Relaxed surfaces of SnMn2Ru3 (P-3m1)

Miller indices refer to the conventional cell with roughly a = 4.4 Å, c = 5.3 Å. A slab's termination, or an adsorbate's site, needn't be the most stable one. Unless it was free, the lattice is the bulk crystal's, which may come from another functional.

A (11-20) slab with N added as an adsorbate (8 Mn, 1 N, 12 Ru and 4 Sn atoms, net moment 0.1 μB), relaxed in RPBE with the first 12 atoms held:
25
Lattice="5.4144 0 0 -0.0715 7.5826 0 0 0 20.9641" pbc="T T F"
Sn 0 0 5.612
Mn 3.633 2.559 5.952
Mn 1.71 5.023 5.952
Ru 1.046 2.455 6.117
Ru 4.297 5.127 6.117
Ru 2.707 0 6.202
Ru 4.471 1.2 8.088
Ru 2.671 3.791 8.127
Ru 0.872 6.382 8.088
Mn 1.835 1.289 8.216
Sn -0.036 3.791 8.156
Mn 3.508 6.293 8.216
Mn 3.52 2.507 10.224
Mn 1.823 5.075 10.224
Ru 2.706 0 10.295
Sn 5.413 0 10.372
Ru 0.893 2.581 10.354
Ru 4.45 5.001 10.354
Ru 2.669 3.791 12.228
Ru 4.084 1.322 12.389
Ru 1.25 6.26 12.388
Mn 1.444 1.392 12.645
Mn 3.888 6.19 12.641
Sn 5.376 3.792 12.8
N 2.702 0 13.07

A (11-20) slab with O added as an adsorbate (8 Mn, 1 O, 12 Ru and 4 Sn atoms), relaxed in RPBE with the first 12 atoms held:
25
Lattice="5.4144 0 0 -0.0715 7.5826 0 0 0 20.9641" pbc="T T F"
Sn 0 0 5.612
Mn 3.633 2.559 5.952
Mn 1.71 5.023 5.952
Ru 1.046 2.455 6.117
Ru 4.297 5.127 6.117
Ru 2.707 0 6.202
Ru 4.471 1.2 8.088
Ru 2.671 3.791 8.127
Ru 0.872 6.382 8.088
Mn 1.835 1.289 8.216
Sn -0.036 3.791 8.156
Mn 3.508 6.293 8.216
Mn 1.796 5.083 10.233
Sn 5.408 0.019 10.291
Mn 3.543 2.51 10.291
Ru 2.629 7.58 10.302
Ru 0.919 2.58 10.387
Ru 4.429 5.004 10.386
Ru 2.623 3.849 12.254
Ru 0.888 6.179 12.3
Ru 4.394 1.278 12.38
Mn 1.737 1.202 12.556
Mn 3.522 6.332 12.558
Sn 5.328 3.736 12.843
O 3.079 0.279 13.591

A (11-20) slab with O added as an adsorbate (8 Mn, 1 O, 12 Ru and 4 Sn atoms, net moment 0.2 μB), relaxed in RPBE with the first 12 atoms held:
25
Lattice="5.4144 0 0 -0.0715 7.5826 0 0 0 20.9641" pbc="T T F"
Sn 0 0 5.612
Mn 3.633 2.559 5.952
Mn 1.71 5.023 5.952
Ru 1.046 2.455 6.117
Ru 4.297 5.127 6.117
Ru 2.707 0 6.202
Ru 4.471 1.2 8.088
Ru 2.671 3.791 8.127
Ru 0.872 6.382 8.088
Mn 1.835 1.289 8.216
Sn -0.036 3.791 8.156
Mn 3.508 6.293 8.216
Sn 0 0 10.324
Ru 2.707 0 10.292
Mn 3.524 2.503 10.255
Mn 1.819 5.08 10.255
Ru 0.879 2.591 10.381
Ru 4.464 4.991 10.381
Ru 2.671 3.791 12.249
Ru 4.302 1.323 12.361
Ru 1.041 6.26 12.361
Mn 1.673 1.286 12.531
Mn 3.67 6.297 12.531
Sn -0.036 3.791 12.837
O 2.707 0 13.503

A (11-20) slab (8 Mn, 12 Ru and 4 Sn atoms), relaxed in RPBE with the first 12 atoms held:
24
Lattice="5.4144 0 0 -0.0715 7.5826 0 0 0 20.9641" pbc="T T F"
Sn 0 0 5.612
Mn 3.633 2.559 5.952
Mn 1.71 5.023 5.952
Ru 1.046 2.455 6.117
Ru 4.297 5.127 6.117
Ru 2.707 0 6.202
Ru 4.471 1.2 8.088
Ru 2.671 3.791 8.127
Ru 0.872 6.382 8.088
Mn 1.835 1.289 8.216
Sn -0.036 3.791 8.156
Mn 3.508 6.293 8.216
Mn 1.802 5.081 10.25
Sn 0.002 0.001 10.305
Ru 2.709 0.001 10.335
Mn 3.543 2.503 10.251
Ru 0.906 2.595 10.375
Ru 4.439 4.99 10.375
Ru 4.341 1.334 12.346
Ru 2.671 3.795 12.266
Ru 1.006 6.249 12.345
Mn 1.751 1.233 12.508
Mn 3.597 6.352 12.509
Sn -0.036 3.792 12.851
